Relaxed structures: Ba2EuSb2

In Ba2EuSb2, every Ba atom was replaced by Ca, Zn or Cd. Each began in the structure of Ba2EuSb2, and the atoms and the lattice relaxed within its symmetry.

Zn2EuSb2 (P-3m1), spin-polarized, relaxed in PBEsol (VASP):
{"group": "P-3m1", "cell": {"a": 4.486, "c": 7.228}, "sites": [["Eu", "1a", 0, 0, 0], ["Sb", "2d", "1/3", "2/3", 0.7381], ["Zn", "2d", "1/3", "2/3", 0.3563]]}

Zn2EuSb2 (P-3m1), spin-polarized, relaxed in r2SCAN (VASP):
{"group": "P-3m1", "cell": {"a": 4.512, "c": 7.474}, "sites": [["Eu", "1a", 0, 0, 0], ["Sb", "2d", "1/3", "2/3", 0.7344], ["Zn", "2d", "1/3", "2/3", 0.3624]]}

Cd2EuSb2 (P-3m1), spin-polarized, relaxed in PBEsol (VASP):
{"group": "P-3m1", "cell": {"a": 4.701, "c": 7.427}, "sites": [["Cd", "2d", "1/3", "2/3", 0.3625], ["Eu", "1a", 0, 0, 0], ["Sb", "2d", "1/3", "2/3", 0.7605]]}

Cd2EuSb2 (P-3m1), spin-polarized, relaxed in r2SCAN (VASP):
{"group": "P-3m1", "cell": {"a": 4.748, "c": 7.661}, "sites": [["Cd", "2d", "1/3", "2/3", 0.3649], ["Eu", "1a", 0, 0, 0], ["Sb", "2d", "1/3", "2/3", 0.755]]}
